Relaxed structures from a DFT study of the surface groups on amorphous Si3N4 with 4.3 NH2 and 4.3 NH per nm²

They can include metastable forms, forms that only their symmetry keeps from distorting, and reference structures, such as a clean host or a free molecule. Many lattices were held, and may come from another functional. Learned potentials proposed many of the starting structures, and made any amorphous part.

A slab (28 H, 46 N and 31 Si atoms), relaxed in r2SCAN+rVV10 with the first 39 atoms held:
105
Lattice="10.7284 0 0 0.5929 10.8538 0 0 0 19" pbc="T T F"
H 2.188 4.547 4.75
H 5.754 2.33 4.93
H 10.494 4.261 4.919
H 3.997 7.335 5.148
H 6.981 8.052 5.167
H 3.483 2.948 5.339
H 5.228 4.858 5.536
H 6.258 10.457 5.477
Si 1.007 4.577 5.648
H 1.956 8.568 5.759
H 10.335 1.802 5.928
N 3.734 6.919 6.032
Si 5.192 1.868 6.228
N 8.811 6.255 6.233
H 2.967 10.382 6.224
N 5.474 0.144 6.303
N 3.711 2.662 6.286
H 8.732 0.884 6.355
H 11.187 8.916 6.358
N 0.959 6.191 6.456
Si 7.428 7.49 6.464
N 8.138 0.096 6.578
Si 4.791 5.75 6.632
Si 2.231 7.385 6.617
N 10.335 8.554 6.769
N 1.193 3.546 7.026
Si 10.277 6.88 7.151
N 3.258 10.443 7.183
Si 10.619 2.415 7.251
N 6.178 6.616 7.272
Si 6.697 0.455 7.457
Si 2.889 3.427 7.524
Si 9.291 9.658 7.533
N 6.376 2.136 7.589
N 9.094 3.269 7.735
Si 8.696 4.95 7.664
N 7.897 8.588 7.654
N 3.942 4.813 7.887
N 2.371 7.853 8.293
N 0.539 1.137 8.311
Si 2.261 0.794 8.367
Si 3.485 9.26 8.378
N 9.803 5.96 8.537
Si 7.495 3.03 8.587
N 7.274 4.741 8.642
N 3.076 2.26 8.746
N 4.979 8.625 8.746
Si 6.638 8.916 8.789
Si 6.423 6.199 8.965
N 7.1 10.53 9.093
N 9.642 10.52 9.065
Si 10.522 0.268 9.646
Si 3.918 5.099 9.573
N 3.425 10.557 9.558
N 7.039 7.588 9.846
Si 1.962 7.069 9.851
N 2.292 5.347 10.015
N 5.013 6.284 10
N 7.787 2.459 10.207
Si 10.041 5.742 10.2
N 4.631 3.793 10.345
Si 8.422 10.338 10.26
Si 3.653 2.448 10.37
Si 4.697 7.945 10.363
N 0.963 9.682 10.358
N 11.109 7.055 10.51
N 10.531 4.113 10.58
N 3.032 7.995 10.891
N 4.74 1.268 10.987
N 10.478 1.355 11.018
Si 9.434 2.775 11.024
Si 4.378 10.705 11.011
Si 1.47 4.262 11.145
N 8.957 8.862 11.124
H 5.08 4.025 11.225
Si 10.635 8.577 11.171
Si 6.447 1.775 11.292
N 2.223 2.693 11.329
N 8.73 6.022 11.264
Si 7.919 7.506 11.29
N 5.263 9.277 11.334
N 7.385 0.39 11.648
Si 2.143 9.368 11.586
Si 1.268 1.398 11.973
H 8.583 5.318 11.98
N 2.943 10.831 12.065
H 5.771 9.118 12.199
H 7.848 10.67 12.469
N 6.192 2.857 12.59
N 0.857 8.817 12.625
N 9.001 3.202 12.656
N 1.618 4.978 12.704
H 1.297 5.93 12.814
N 7.029 7.634 12.779
H 6.904 3.48 12.936
H 6.367 6.891 12.978
H 5.354 2.804 13.145
H 8.552 2.444 13.163
H 9.849 3.426 13.171
H 0.962 8.151 13.377
H 1.361 4.405 13.496
N 0.78 1.825 13.58
H 7.618 7.761 13.594
H 10.727 1.271 13.915
H 1.536 1.716 14.247

A slab (28 H, 46 N and 31 Si atoms), relaxed in rev-vdW-DF2 with the first 39 atoms held:
105
Lattice="10.7284 0 0 0.5929 10.8538 0 0 0 19" pbc="T T F"
H 2.188 4.547 4.75
H 5.754 2.33 4.93
H 10.494 4.261 4.919
H 3.997 7.335 5.148
H 6.981 8.052 5.167
H 3.483 2.948 5.339
H 5.228 4.858 5.536
H 6.258 10.457 5.477
Si 1.007 4.577 5.648
H 1.956 8.568 5.759
H 10.335 1.802 5.928
N 3.734 6.919 6.032
Si 5.192 1.868 6.228
N 8.811 6.255 6.233
H 2.967 10.382 6.224
N 5.474 0.144 6.303
N 3.711 2.662 6.286
H 8.732 0.884 6.355
H 11.187 8.916 6.358
N 0.959 6.191 6.456
Si 7.428 7.49 6.464
N 8.138 0.096 6.578
Si 4.791 5.75 6.632
Si 2.231 7.385 6.617
N 10.335 8.554 6.769
N 1.193 3.546 7.026
Si 10.277 6.88 7.151
N 3.258 10.443 7.183
Si 10.619 2.415 7.251
N 6.178 6.616 7.272
Si 6.697 0.455 7.457
Si 2.889 3.427 7.524
Si 9.291 9.658 7.533
N 6.376 2.136 7.589
N 9.094 3.269 7.735
Si 8.696 4.95 7.664
N 7.897 8.588 7.654
N 3.942 4.813 7.887
N 2.371 7.853 8.293
N 0.532 1.135 8.325
Si 2.26 0.797 8.377
Si 3.485 9.257 8.389
Si 7.494 3.022 8.604
N 9.801 5.965 8.551
N 7.274 4.736 8.654
N 3.083 2.264 8.76
N 4.982 8.615 8.765
Si 6.644 8.922 8.808
Si 6.429 6.199 8.978
N 7.093 10.546 9.116
N 9.642 10.506 9.087
Si 3.918 5.091 9.583
N 3.419 10.555 9.581
Si 10.53 0.256 9.673
Si 1.952 7.071 9.864
N 7.053 7.589 9.867
N 2.282 5.338 10.023
N 5.024 6.272 10.028
N 7.789 2.451 10.234
Si 10.023 5.732 10.222
Si 8.417 10.345 10.298
Si 3.654 2.446 10.395
N 4.652 3.786 10.36
Si 4.707 7.935 10.392
N 0.97 9.662 10.394
N 11.098 7.046 10.55
N 10.526 4.099 10.601
N 3.037 7.978 10.923
N 4.746 1.266 11.023
Si 4.388 10.695 11.041
N 10.48 1.336 11.063
Si 9.431 2.762 11.061
Si 1.467 4.263 11.178
Si 10.623 8.571 11.225
N 8.938 8.866 11.195
Si 6.445 1.788 11.332
H 5.093 4.031 11.255
N 8.705 5.996 11.298
Si 7.902 7.494 11.341
N 2.228 2.69 11.372
N 5.29 9.268 11.364
Si 2.153 9.352 11.635
N 7.394 0.404 11.704
Si 1.274 1.386 12.023
H 8.584 5.291 12.034
N 2.962 10.819 12.118
H 5.742 9.082 12.267
H 7.842 10.666 12.523
N 6.178 2.9 12.623
N 9.003 3.193 12.71
N 1.62 4.99 12.744
N 0.857 8.812 12.684
N 6.999 7.598 12.842
H 1.293 5.95 12.856
H 6.922 3.484 12.998
H 6.385 6.808 13.06
H 8.567 2.417 13.219
H 5.359 2.801 13.218
H 9.865 3.418 13.222
H 1.376 4.41 13.548
H 0.958 8.146 13.45
N 0.788 1.819 13.645
H 7.585 7.789 13.657
H 10.747 1.241 13.994
H 1.564 1.726 14.307

A slab (28 H, 46 N and 31 Si atoms), relaxed in PBEsol with the first 39 atoms held:
105
Lattice="10.7284 0 0 0.5929 10.8538 0 0 0 19" pbc="T T F"
H 2.188 4.547 4.75
H 5.754 2.33 4.93
H 10.494 4.261 4.919
H 3.997 7.335 5.148
H 6.981 8.052 5.167
H 3.483 2.948 5.339
H 5.228 4.858 5.536
H 6.258 10.457 5.477
Si 1.007 4.577 5.648
H 1.956 8.568 5.759
H 10.335 1.802 5.928
N 3.734 6.919 6.032
Si 5.192 1.868 6.228
N 8.811 6.255 6.233
H 2.967 10.382 6.224
N 5.474 0.144 6.303
N 3.711 2.662 6.286
H 8.732 0.884 6.355
H 11.187 8.916 6.358
N 0.959 6.191 6.456
Si 7.428 7.49 6.464
N 8.138 0.096 6.578
Si 4.791 5.75 6.632
Si 2.231 7.385 6.617
N 10.335 8.554 6.769
N 1.193 3.546 7.026
Si 10.277 6.88 7.151
N 3.258 10.443 7.183
Si 10.619 2.415 7.251
N 6.178 6.616 7.272
Si 6.697 0.455 7.457
Si 2.889 3.427 7.524
Si 9.291 9.658 7.533
N 6.376 2.136 7.589
N 9.094 3.269 7.735
Si 8.696 4.95 7.664
N 7.897 8.588 7.654
N 3.942 4.813 7.887
N 2.371 7.853 8.293
N 0.535 1.138 8.314
Si 2.26 0.796 8.372
Si 3.478 9.258 8.39
N 9.803 5.964 8.548
Si 7.498 3.024 8.592
N 7.273 4.738 8.651
N 4.982 8.619 8.744
N 3.081 2.261 8.755
Si 6.641 8.928 8.799
Si 6.421 6.201 8.972
N 7.099 10.549 9.107
N 9.648 10.511 9.073
Si 3.917 5.086 9.583
N 3.417 10.556 9.579
Si 10.534 0.261 9.657
Si 1.964 7.072 9.861
N 7.024 7.6 9.874
N 2.284 5.339 10.026
N 5.018 6.272 10.016
N 7.793 2.442 10.214
Si 10.03 5.736 10.218
Si 8.425 10.353 10.279
Si 3.649 2.443 10.388
N 4.65 3.78 10.353
Si 4.723 7.942 10.37
N 0.976 9.665 10.364
N 11.108 7.045 10.542
N 10.52 4.1 10.593
N 3.05 7.988 10.903
N 4.743 1.266 11.021
N 10.478 1.337 11.043
Si 9.429 2.76 11.04
Si 4.383 10.697 11.037
H 5.118 3.991 11.249
Si 1.462 4.263 11.17
Si 10.637 8.576 11.2
N 8.954 8.874 11.163
Si 6.445 1.785 11.3
N 8.716 6.014 11.294
Si 7.915 7.51 11.325
N 2.223 2.694 11.358
N 5.279 9.272 11.358
Si 2.16 9.362 11.601
N 7.392 0.403 11.684
Si 1.269 1.39 11.998
H 8.584 5.292 12.014
N 2.955 10.829 12.107
H 5.82 9.081 12.214
H 7.826 10.651 12.491
N 6.195 2.931 12.561
N 8.993 3.18 12.685
N 1.598 4.979 12.737
N 0.869 8.822 12.653
H 1.245 5.933 12.833
N 7.021 7.664 12.821
H 6.98 3.483 12.915
H 6.371 6.906 13.048
H 8.526 2.396 13.157
H 5.427 2.796 13.215
H 9.87 3.336 13.204
H 0.978 8.153 13.415
H 1.303 4.388 13.518
N 0.77 1.844 13.608
H 7.62 7.832 13.632
H 10.755 1.236 13.966
H 1.551 1.79 14.269
